Relaxed structures from a DFT study of an O vacancy near the interface of amorphous Al2O3 on amorphous InGa3Zn2O8

They can include metastable forms and reference structures, such as a clean host or a free molecule. Learned potentials proposed many of the starting structures, and made any amorphous part.

A periodic cell (Al52Ga30In10O157Zn20, charge +1, net moment 1 μB), relaxed in r2SCAN:
269
Lattice="11 0 0 0 11 0 0 0 25.3497" pbc="T T T"
Ga 8.368 3.903 0.237
O 7.881 9.391 0.228
O 0.295 9.918 0.29
In 2.518 3.909 0.453
Zn 7.598 0.347 0.723
Zn 3.627 0.676 0.695
O 5.611 7.2 0.723
Ga 9.599 9.096 0.931
Ga 5.547 5.236 0.959
Ga 3.451 7.349 1.002
O 5.809 3.195 1.211
O 3.692 5.476 1.167
O 8.969 5.456 1.158
O 1.528 7.737 1.2
In 0 6.197 1.263
O 8.979 2.809 1.615
O 3.012 2.29 1.677
Zn 10.92 2.869 1.709
O 3.313 10.092 1.722
O 0.383 0.993 1.78
Zn 1.459 9.711 1.906
O 8.999 10.56 2.14
O 6.279 0.339 2.169
O 0.809 4.452 2.313
O 9.872 7.797 2.326
Ga 6.04 2.081 2.614
O 6.021 5.5 2.793
Zn 8.313 6.397 2.761
O 3.944 7.816 2.781
O 7.267 7.991 3.09
Ga 10.307 0.372 3.166
Zn 8.677 3.663 3.276
Ga 5.634 7.274 3.323
Ga 3.869 9.845 3.445
Ga 2.826 1.992 3.451
In 7.296 10.004 3.46
O 0.391 9.824 3.603
O 0.959 6.704 3.844
O 7.281 2.424 3.943
O 4.651 2.522 3.858
Zn 4.782 4.556 3.885
Ga 10.725 8.062 3.954
O 2.879 0.325 4.125
Ga 1.277 4.8 4.065
O 10.014 1.845 4.287
O 8.727 5.229 4.298
Zn 2.803 7.12 4.306
O 5.433 9.761 4.402
O 1.758 2.931 4.57
O 3.119 5.196 4.666
O 8.664 10.66 4.932
O 2.963 8.889 5.035
Zn 1.623 10.327 5.125
Ga 8.32 1.503 5.21
O 5.181 7.2 5.152
Ga 5.493 2.426 5.553
O 5.91 4.233 5.605
O 10.059 7.978 5.63
Zn 10.702 2.91 5.85
O 0.531 4.691 5.809
Ga 4.632 8.826 5.963
O 6.664 1.132 6.124
In 7.819 4.976 6.197
Zn 4.818 5.825 6.384
O 8.757 2.851 6.499
In 2.453 3.839 6.501
Zn 10.762 6.31 6.594
O 4.042 2.393 6.718
In 9.129 9.54 6.683
O 0.596 10.266 6.7
O 4.536 10.415 6.999
O 7.095 9.13 7.216
O 0.956 2.455 7.425
Ga 6.317 10.78 7.37
O 9.205 5.71 7.484
O 1.372 7.008 7.47
O 6.333 5.958 7.628
Zn 1.503 0.592 7.729
O 3.668 5.039 7.728
O 4.24 8.007 7.76
Ga 0.889 8.707 7.757
O 8.853 0.222 8.067
Ga 4.42 1.871 8.43
O 10.134 8.768 8.415
In 8.015 2.188 8.456
O 6.1 1.123 8.692
Zn 2.932 6.671 8.659
Ga 3.865 9.731 8.668
In 6.197 7.772 8.756
O 3.114 0.696 8.885
Ga 5.445 4.777 8.915
O 2.05 9.424 8.95
O 7.121 3.955 9.123
Ga 0.363 2.715 9.186
Zn 8.769 5.12 9.247
O 9.647 3.204 9.52
O 0.242 0.844 9.669
O 4.489 3.24 9.656
O 5.477 9.637 9.651
O 1.613 3.91 9.834
Ga 9.531 7.819 9.846
Ga 9.563 10.928 9.787
O 4.872 6.259 9.909
O 7.819 7.17 9.93
O 10.184 6.191 10.33
Zn 1.878 10.998 10.334
Zn 6.26 0.213 10.547
O 8.161 0.991 10.525
O 2.302 6.863 10.714
Ga 3.081 3.279 10.819
O 9.742 9.407 10.906
In 0.819 5.354 11.21
O 2.978 9.817 11.339
O 2.415 1.726 11.568
In 9.118 2.606 11.59
Zn 7.699 6.271 11.718
Ga 4.25 6.418 11.653
Ga 2.18 8.322 11.92
O 5.254 1.041 12.017
O 3.467 4.654 12.021
O 0.009 3.461 12.075
O 8.238 4.476 12.175
O 5.937 6.907 12.361
Zn 3.615 0.194 12.532
O 10.219 0.956 12.586
Ga 9.78 9.003 12.723
Ga 0.975 1.482 12.769
O 8.393 7.791 12.922
O 0.566 8.246 12.916
O 3.437 7.494 13.034
O 0.706 5.549 13.34
Ga 6.128 1.867 13.353
O 1.902 0.018 13.513
O 7.975 2.088 13.51
Ga 6.635 8.249 13.467
O 5.994 3.679 13.701
Zn 4.191 4.282 13.711
Al 0.09 3.98 13.801
Al 7.824 4.068 13.841
O 6.5 10.047 13.753
O 1.093 2.591 14.223
Al 0.702 7.027 14.234
O 9.634 9.956 14.276
Ga 9.316 0.85 14.351
O 9.538 3.939 14.654
O 7.502 5.601 14.797
Al 3.731 7.548 14.843
O 5.492 1.385 15.089
O 4.2 5.74 15.053
O 5.777 7.639 15.09
O 3.344 9.33 15.134
O 10.304 7.296 15.24
Al 1.977 10.493 15.163
O 2.063 6.843 15.292
Al 6.428 10.852 15.295
O 3.325 3.479 15.484
Al 5.889 5.831 15.644
Al 8.733 6.573 15.704
Al 9.937 9.028 15.78
O 8.033 0.358 15.878
Al 1.767 2.611 15.863
Al 2.555 5.211 15.876
O 0.815 4.264 15.97
O 2.309 0.964 16.079
O 8.29 8.285 16.092
O 0.605 9.723 16.06
Al 4.853 2.722 16.16
Al 9.911 3.841 16.441
O 5.87 4.15 16.499
O 5.725 9.836 16.525
Al 6.612 8.271 16.742
Al 4.066 9.381 16.773
O 8.252 2.928 16.909
O 9.042 5.315 16.941
O 4.095 7.659 17.013
O 6.749 6.424 17.175
Al 8.062 1.246 17.423
Al 7.4 4.452 17.368
O 4.378 1.971 17.648
O 2.656 5.332 17.618
O 2.9 10.202 17.675
O 1.645 2.6 17.782
Al 1.131 9.645 17.817
Al 2.757 1.02 17.964
O 10.424 3.498 18.185
Al 2.94 7.01 18.174
O 1.476 7.969 18.226
O 6.641 0.682 18.314
O 10.318 9.155 18.266
O 9.484 0.867 18.43
Al 1.29 4.388 18.382
O 6.941 8.596 18.462
O 0.99 0.274 18.624
Al 0.027 1.857 18.631
O 0.188 5.761 18.611
Al 7.341 6.903 18.946
Al 9.535 5.128 19.047
Al 10.841 7.484 19.012
O 7.632 4.799 19.084
Al 5.233 1.603 19.209
O 9.076 6.913 19.163
Al 6.473 10.118 19.394
Al 9.558 10.321 19.387
O 4.814 9.39 19.636
O 3.495 0.971 19.679
O 3.554 6.833 19.793
O 6.061 2.948 20.13
O 1.987 4.292 20.093
O 6.05 6.465 20.076
O 8.055 10.154 20.234
O 0.58 1.958 20.307
Al 1.091 0.193 20.529
Al 6.231 4.731 20.543
O 5.807 0.499 20.61
Al 5.009 7.871 20.638
O 2.193 9.775 20.604
O 9.906 4.702 20.721
O 0.303 7.508 20.721
Al 3.88 10.498 20.691
O 10.521 10.421 20.827
Al 3.051 5.54 20.857
Al 1.434 3.082 21.294
O 4.472 4.629 21.397
Al 6.668 1.841 21.49
Al 0.167 5.847 21.606
Al 1.834 8.188 21.568
O 6.368 8.62 21.578
O 3.703 8.25 21.89
Al 7.718 9.607 21.897
O 8.348 2.375 21.972
O 7.28 4.915 22.036
O 1.927 6.29 21.978
Al 8.954 4.234 22.173
O 1.129 0.441 22.313
O 2.806 2.476 22.274
O 0.556 4.041 22.439
O 4.027 10.959 22.49
Al 10.725 10.22 22.634
Al 4.238 3.434 22.69
O 9.199 9.083 22.731
O 7.202 0.137 22.845
O 9.865 6.051 22.797
O 5.725 2.495 22.851
Al 2.605 0.854 23.078
O 0.92 8.867 23.057
O 5.085 6.407 23.413
Al 8.547 1.399 23.471
Al 6.662 5.794 23.459
Al 4.302 7.93 23.494
Al 5.482 10.824 23.538
Al 9.329 7.5 23.568
O 10.041 0.507 23.897
O 9.338 3.762 23.948
Al 0.101 3.991 24.104
O 7.66 7.138 24.056
O 5.48 9.16 24.143
O 4.12 3.519 24.447
O 2.972 8.034 24.642
O 2.179 0.575 24.726
Al 5.771 2.616 24.779
O 6.706 4.599 24.832
Al 1.145 8.409 24.798
O 5.182 0.889 24.902
O 7.594 1.939 24.874
O 0.983 5.194 25.016
O 10.355 7.724 25
O 0.575 2.616 25.106
Al 6.663 8.22 25.087
Al 0.471 0.772 25.257

A periodic cell (Al52Ga30In10O157Zn20), relaxed in r2SCAN:
269
Lattice="11 0 0 0 11 0 0 0 25.3497" pbc="T T T"
Ga 8.38 3.904 0.23
O 7.89 9.403 0.24
O 0.308 9.934 0.291
In 2.525 3.919 0.443
Zn 7.604 0.356 0.737
Zn 3.634 0.692 0.7
O 5.637 7.209 0.758
Ga 9.609 9.111 0.937
Ga 5.557 5.24 0.959
Ga 3.456 7.357 1.004
O 5.811 3.193 1.208
O 3.702 5.484 1.161
O 8.983 5.455 1.159
O 1.536 7.752 1.205
In 0.009 6.212 1.274
O 8.994 2.804 1.598
O 3.017 2.306 1.678
Zn 10.936 2.883 1.694
O 3.327 10.102 1.719
O 0.396 1.009 1.772
Zn 1.471 9.729 1.907
O 6.298 0.338 2.193
O 9.012 10.57 2.161
O 0.817 4.463 2.311
O 9.879 7.813 2.328
Ga 6.05 2.085 2.614
O 6.029 5.496 2.794
Zn 8.327 6.406 2.759
O 3.947 7.82 2.781
O 7.28 7.995 3.098
Ga 10.328 0.394 3.167
Zn 8.708 3.658 3.262
Ga 5.643 7.277 3.304
Ga 3.881 9.851 3.44
Ga 2.835 2.006 3.452
In 7.324 10.004 3.496
O 0.411 9.848 3.604
O 0.952 6.715 3.833
O 7.299 2.438 3.93
O 4.662 2.529 3.856
Zn 4.786 4.566 3.892
Ga 10.727 8.089 3.958
O 2.895 0.336 4.119
Ga 1.274 4.806 4.065
O 10.026 1.869 4.284
O 8.744 5.225 4.28
Zn 2.796 7.122 4.304
O 5.443 9.751 4.4
O 1.763 2.941 4.567
O 3.118 5.204 4.658
O 2.965 8.895 5.019
O 8.691 10.674 4.972
O 5.193 7.189 5.141
Zn 1.644 10.351 5.136
Ga 8.324 1.511 5.197
Ga 5.488 2.426 5.556
O 5.918 4.229 5.602
O 10.046 8.019 5.618
O 0.53 4.709 5.801
Zn 10.695 2.937 5.878
Ga 4.628 8.81 5.947
O 6.658 1.12 6.096
In 7.83 4.973 6.17
Zn 4.843 5.83 6.397
O 8.753 2.834 6.502
In 2.453 3.862 6.5
Zn 10.776 6.365 6.574
O 4.029 2.396 6.702
O 0.63 10.255 6.717
In 9.194 9.611 6.77
O 4.514 10.405 6.972
O 7.133 9.167 7.227
Ga 6.286 10.778 7.349
O 0.972 2.497 7.436
O 9.234 5.687 7.432
O 1.465 6.996 7.386
O 6.367 5.94 7.632
O 3.702 5.026 7.729
O 4.267 7.995 7.738
Zn 1.426 0.61 7.792
Ga 0.962 8.68 7.75
O 8.97 0.211 8.262
O 10.204 8.593 8.319
Ga 4.395 1.883 8.417
In 8.034 2.151 8.459
O 6.079 1.13 8.651
Zn 2.964 6.648 8.661
In 6.216 7.786 8.733
Ga 3.861 9.73 8.652
O 3.115 0.684 8.881
Ga 5.487 4.767 8.94
O 2.076 9.377 9
Ga 0.422 2.761 9.222
O 7.163 3.946 9.177
Zn 8.792 5.149 9.196
O 9.686 3.24 9.46
O 0.333 0.889 9.646
O 5.466 9.646 9.626
O 4.506 3.229 9.662
O 1.694 3.941 9.85
Ga 9.571 7.822 9.809
O 4.921 6.262 9.913
O 7.851 7.185 9.88
Ga 9.614 0.116 10.119
O 10.226 6.186 10.29
Zn 1.928 0.032 10.381
Zn 6.135 0.269 10.538
O 8.035 1.146 10.539
O 2.362 6.832 10.709
Ga 3.133 3.265 10.881
O 9.742 9.381 10.879
In 0.845 5.349 11.208
O 2.976 9.846 11.41
In 9.021 2.794 11.485
O 2.375 1.766 11.641
Ga 4.264 6.393 11.66
Zn 7.684 6.354 11.657
Ga 2.217 8.311 11.905
O 5.167 1.038 12.039
O 0.033 3.355 11.973
O 10.119 0.825 12.149
O 3.61 4.614 12.07
O 8.338 4.658 12.213
O 5.94 6.862 12.39
Zn 3.521 0.264 12.629
Ga 0.794 1.53 12.737
Ga 9.813 8.929 12.681
O 0.577 8.149 12.841
O 8.392 7.77 12.937
O 3.447 7.472 13.032
Ga 6.371 1.557 13.33
O 0.635 5.406 13.292
O 1.738 0.076 13.514
Ga 6.622 8.168 13.541
O 6.272 3.433 13.639
Ga 8.702 0.747 13.714
O 9.054 2.711 13.724
Al 10.712 3.885 13.683
Zn 4.538 4.219 13.669
O 6.424 9.938 13.844
Al 7.915 4.184 13.887
O 9.61 10.062 14.116
Al 0.695 6.909 14.161
O 0.685 2.533 14.368
O 9.633 4.731 14.858
O 7.377 5.615 14.859
Al 3.697 7.51 14.85
O 4.22 5.659 15.015
O 5.462 1.331 15.107
O 10.337 7.397 15.13
O 5.713 7.616 15.14
O 3.238 9.322 15.097
Al 1.868 10.499 15.148
O 2.052 6.734 15.223
O 3.274 3.412 15.444
Al 6.416 10.829 15.357
Al 8.874 6.434 15.55
Al 9.838 9.092 15.625
Al 5.827 5.839 15.758
O 8.058 0.315 15.876
Al 1.688 2.595 15.861
Al 2.594 5.14 15.859
O 8.28 8.197 16
O 2.245 0.951 16.068
Al 4.813 2.663 16.148
O 0.475 9.785 16.067
O 0.861 4.26 16.212
Al 9.979 4.046 16.543
O 5.845 4.096 16.53
O 5.686 9.804 16.571
Al 6.638 8.248 16.732
Al 4.005 9.375 16.721
O 8.341 2.987 16.817
O 3.985 7.646 16.937
O 8.985 5.429 17.092
O 6.625 6.423 17.281
Al 8.098 1.286 17.36
Al 7.392 4.459 17.383
O 4.33 1.942 17.648
O 2.701 5.326 17.613
O 2.85 10.182 17.66
O 1.61 2.545 17.821
Al 1.054 9.64 17.815
Al 2.716 0.995 17.968
Al 2.898 7.01 18.16
O 1.435 7.967 18.213
O 6.661 0.746 18.286
O 10.403 3.525 18.257
Al 1.276 4.399 18.309
O 9.48 0.9 18.432
O 6.996 8.631 18.442
O 10.302 9.159 18.371
O 0.17 5.78 18.632
O 0.962 0.256 18.66
Al 0.025 1.877 18.67
Al 7.334 6.936 18.963
O 7.609 4.752 19.123
Al 9.51 5.148 19.099
Al 10.811 7.499 19.053
Al 5.21 1.615 19.196
O 9.049 6.919 19.293
Al 6.484 10.158 19.338
Al 9.547 10.361 19.415
O 4.844 9.392 19.643
O 3.476 0.955 19.684
O 3.548 6.86 19.775
O 6.017 2.955 20.142
O 1.988 4.302 20.06
O 6.055 6.484 20.1
O 8.032 10.178 20.246
O 0.577 1.953 20.346
Al 1.091 0.186 20.547
Al 6.235 4.74 20.534
O 5.802 0.508 20.585
Al 5.016 7.88 20.649
O 2.198 9.768 20.625
Al 3.886 10.495 20.688
O 9.907 4.697 20.761
Al 3.048 5.548 20.823
O 0.309 7.509 20.752
O 10.499 10.457 20.865
Al 1.456 3.102 21.275
O 4.471 4.657 21.401
Al 6.648 1.846 21.478
Al 0.18 5.844 21.625
Al 1.842 8.182 21.577
O 6.362 8.599 21.639
O 3.713 8.244 21.9
Al 7.712 9.602 21.898
O 8.331 2.37 21.971
O 7.275 4.918 22.046
O 1.948 6.289 21.975
Al 8.934 4.214 22.176
O 1.143 0.424 22.337
O 2.823 2.478 22.26
O 0.604 4.058 22.444
O 4.043 10.958 22.493
Al 4.241 3.451 22.682
O 9.195 9.087 22.743
Al 10.727 10.221 22.65
O 9.899 6.054 22.838
O 7.196 0.132 22.851
O 5.724 2.501 22.853
Al 2.621 0.862 23.075
O 0.92 8.862 23.069
Al 8.537 1.388 23.466
Al 6.67 5.804 23.467
O 5.089 6.405 23.471
Al 4.315 7.934 23.502
Al 5.488 10.818 23.549
Al 9.341 7.507 23.578
O 10.04 0.515 23.907
O 9.347 3.756 23.939
Al 0.108 4.018 24.094
O 7.672 7.14 24.073
O 5.479 9.163 24.176
O 4.125 3.525 24.443
O 2.98 8.042 24.648
O 2.194 0.599 24.729
Al 5.774 2.618 24.775
O 6.72 4.601 24.837
Al 1.152 8.417 24.805
O 5.19 0.892 24.908
O 7.596 1.94 24.873
O 0.989 5.212 25.023
O 10.359 7.741 25.016
O 0.585 2.636 25.096
Al 6.675 8.225 25.102
Al 0.481 0.789 25.247

A periodic cell (Al52Ga30In10O157Zn20, charge +2), relaxed in HSE06:
269
Lattice="11 0 0 0 11 0 0 0 25.3497" pbc="T T T"
Ga 8.384 3.942 0.232
O 7.89 9.388 0.211
O 0.297 9.924 0.281
In 2.549 3.91 0.423
O 5.607 7.211 0.638
Zn 7.571 0.33 0.708
Zn 3.621 0.683 0.685
Ga 5.557 5.254 0.943
Ga 9.602 9.098 0.924
Ga 3.476 7.356 0.971
O 3.705 5.484 1.115
O 8.98 5.495 1.133
O 5.823 3.197 1.202
In 0.01 6.207 1.244
O 1.545 7.736 1.167
O 8.998 2.857 1.603
O 3.005 2.308 1.671
Zn 10.942 2.892 1.667
O 3.31 10.115 1.74
O 0.373 1.01 1.75
Zn 1.463 9.702 1.891
O 8.995 10.552 2.145
O 6.288 0.349 2.183
O 0.784 4.482 2.326
O 9.89 7.805 2.316
Ga 6.05 2.092 2.614
O 3.966 7.819 2.748
O 6.003 5.525 2.772
Zn 8.322 6.411 2.754
Ga 10.309 0.392 3.13
O 7.262 8.002 3.075
Zn 8.675 3.659 3.282
Ga 5.637 7.289 3.341
Ga 2.833 2.009 3.448
Ga 3.877 9.872 3.451
In 7.296 10.005 3.459
O 0.384 9.841 3.586
O 7.287 2.423 3.943
O 4.658 2.535 3.855
Zn 4.788 4.571 3.888
O 0.952 6.723 3.863
Ga 10.721 8.081 3.951
O 2.893 0.349 4.135
Ga 1.272 4.816 4.067
O 10.005 1.814 4.303
O 8.691 5.232 4.299
Zn 2.808 7.125 4.253
O 5.436 9.744 4.404
O 1.768 2.947 4.569
O 3.115 5.206 4.665
O 2.966 8.893 5
O 8.597 10.65 4.975
Zn 1.618 10.318 5.093
Ga 8.301 1.495 5.216
O 5.168 7.194 5.156
Ga 5.457 2.435 5.565
O 5.894 4.233 5.613
O 10.054 8.014 5.63
O 0.525 4.687 5.806
Zn 10.685 2.912 5.859
Ga 4.608 8.814 5.956
O 6.633 1.156 6.141
In 7.802 4.96 6.19
Zn 4.81 5.828 6.408
O 8.742 2.834 6.512
In 2.439 3.854 6.492
Zn 10.743 6.318 6.579
O 4.016 2.399 6.741
In 9.086 9.531 6.702
O 0.65 10.287 6.711
O 4.504 10.395 7.004
O 7.071 9.142 7.256
Ga 6.277 10.785 7.349
O 0.945 2.477 7.46
O 9.187 5.69 7.467
O 1.335 7.025 7.475
Zn 1.559 0.637 7.676
O 3.642 5.033 7.746
O 6.321 5.939 7.65
O 4.235 7.984 7.756
Ga 0.878 8.729 7.754
O 8.85 0.216 8.099
O 10.122 8.764 8.412
Ga 4.394 1.871 8.452
In 7.993 2.164 8.461
O 6.067 1.102 8.699
Zn 2.884 6.668 8.652
Ga 3.856 9.698 8.668
In 6.185 7.757 8.766
O 3.091 0.691 8.904
Ga 5.423 4.764 8.934
O 2.057 9.38 8.969
O 7.091 3.919 9.124
Ga 0.333 2.687 9.217
Zn 8.739 5.102 9.222
O 9.617 3.183 9.557
O 0.199 0.844 9.747
O 4.441 3.231 9.684
O 5.437 9.601 9.676
Ga 9.531 7.793 9.832
Ga 9.534 10.916 9.822
O 1.553 3.88 9.924
O 4.906 6.25 9.943
O 7.82 7.15 9.923
Zn 1.831 10.952 10.309
O 10.16 6.168 10.367
Zn 6.213 0.194 10.543
O 8.122 0.969 10.548
O 2.281 6.818 10.723
Ga 3.047 3.264 10.87
O 9.741 9.369 10.92
In 0.784 5.334 11.248
O 2.909 9.811 11.37
In 9.074 2.595 11.601
O 2.35 1.75 11.675
Zn 7.698 6.27 11.726
Ga 4.296 6.423 11.671
Ga 2.194 8.274 11.908
O 3.503 4.657 12.032
O 5.213 0.958 12.073
O 10.984 3.324 12.195
O 8.219 4.454 12.212
O 5.972 7.002 12.373
Zn 3.493 0.226 12.528
O 10.059 0.862 12.62
Ga 9.859 8.898 12.719
Ga 0.827 1.448 12.829
O 0.585 8.14 12.902
O 3.457 7.48 13.035
O 8.443 7.747 12.957
Ga 6.037 1.881 13.361
O 0.667 5.46 13.359
O 1.811 -0.001 13.543
O 7.881 2.025 13.472
Ga 6.737 8.28 13.519
O 5.984 3.679 13.739
Zn 4.2 4.331 13.727
O 6.891 10.162 13.847
Al 0.045 3.908 13.91
Al 7.8 4.074 13.877
Ga 8.811 0.44 14.003
Al 0.692 6.953 14.238
O 9.725 9.855 14.292
O 0.793 2.381 14.429
O 9.469 3.893 14.713
O 7.498 5.619 14.816
Al 3.729 7.562 14.847
O 5.48 1.397 15.121
O 4.219 5.766 15.073
O 5.823 7.689 15.091
O 3.385 9.35 15.129
Al 2.006 10.505 15.187
O 2.07 6.834 15.267
O 10.326 7.264 15.272
O 3.296 3.49 15.447
Al 6.457 10.925 15.399
Al 5.895 5.868 15.668
Al 8.732 6.587 15.72
O 8.108 0.448 15.845
Al 10.008 8.992 15.85
Al 1.761 2.601 15.883
O 0.807 4.288 15.9
Al 2.547 5.215 15.87
O 2.386 0.98 16.081
O 8.328 8.3 16.12
O 0.647 9.733 16.08
Al 4.838 2.754 16.173
Al 9.891 3.888 16.479
O 5.867 4.174 16.509
O 5.752 9.832 16.528
Al 6.66 8.289 16.776
Al 4.092 9.376 16.788
O 8.265 2.967 16.953
O 9.034 5.351 16.969
O 4.08 7.651 16.983
O 6.752 6.446 17.188
Al 8.087 1.286 17.445
Al 7.391 4.479 17.387
O 2.637 5.33 17.607
O 4.387 2.006 17.66
O 2.911 10.207 17.655
O 1.645 2.613 17.764
Al 1.167 9.653 17.827
Al 2.791 1.026 17.96
O 10.455 3.517 18.178
Al 2.937 7.006 18.162
O 1.486 7.976 18.236
O 10.329 9.159 18.221
O 6.665 0.699 18.284
O 9.543 0.889 18.377
Al 1.29 4.401 18.409
O 6.955 8.584 18.497
O 1.016 0.285 18.617
Al 0.063 1.874 18.63
O 0.188 5.776 18.608
Al 7.352 6.896 18.985
Al 10.852 7.495 19.02
O 7.635 4.836 19.097
Al 9.54 5.159 19.065
Al 5.279 1.582 19.19
O 9.089 6.934 19.187
Al 9.609 10.355 19.349
O 4.753 9.389 19.553
Al 6.478 10.017 19.55
O 3.513 0.97 19.664
O 3.572 6.813 19.767
O 6.094 2.936 20.13
O 1.996 4.305 20.097
O 6.058 6.468 20.113
O 8.126 10.264 20.212
O 0.608 1.971 20.297
Al 1.121 0.205 20.518
O 5.815 0.486 20.595
Al 6.234 4.72 20.562
Al 4.986 7.879 20.573
O 2.199 9.777 20.592
O 9.925 4.706 20.72
O 0.321 7.506 20.721
Al 3.881 10.494 20.665
O 10.563 10.416 20.796
Al 3.073 5.541 20.86
Al 1.452 3.088 21.297
O 6.41 8.803 21.303
O 4.482 4.606 21.389
Al 6.7 1.823 21.484
Al 0.193 5.846 21.609
Al 1.844 8.198 21.559
O 3.732 8.272 21.853
Al 7.781 9.678 21.861
O 8.372 2.391 21.962
O 7.296 4.909 22.037
O 1.954 6.307 21.97
Al 8.969 4.238 22.167
O 1.141 0.454 22.295
O 2.816 2.476 22.272
O 0.579 4.058 22.432
O 4.034 10.969 22.464
Al 10.749 10.235 22.613
Al 4.262 3.406 22.676
O 9.22 9.096 22.702
O 7.226 0.171 22.811
O 5.741 2.463 22.843
O 9.888 6.05 22.795
O 0.934 8.879 23.044
Al 2.615 0.852 23.065
O 5.122 6.447 23.317
Al 6.676 5.799 23.446
Al 8.58 1.447 23.473
Al 9.355 7.512 23.544
Al 4.312 7.946 23.466
Al 5.499 10.86 23.495
O 10.058 0.519 23.874
O 9.352 3.748 23.94
O 7.675 7.161 23.993
O 5.537 9.169 24.031
Al 0.115 3.992 24.093
O 4.147 3.509 24.429
O 2.995 8.063 24.621
O 2.186 0.567 24.708
Al 5.788 2.602 24.779
O 6.721 4.625 24.83
Al 1.155 8.425 24.785
O 5.195 0.874 24.895
O 7.602 1.936 24.87
O 0.995 5.177 25.023
O 10.368 7.738 24.981
Al 6.679 8.232 25.031
O 0.598 2.614 25.078
Al 0.479 0.775 25.238
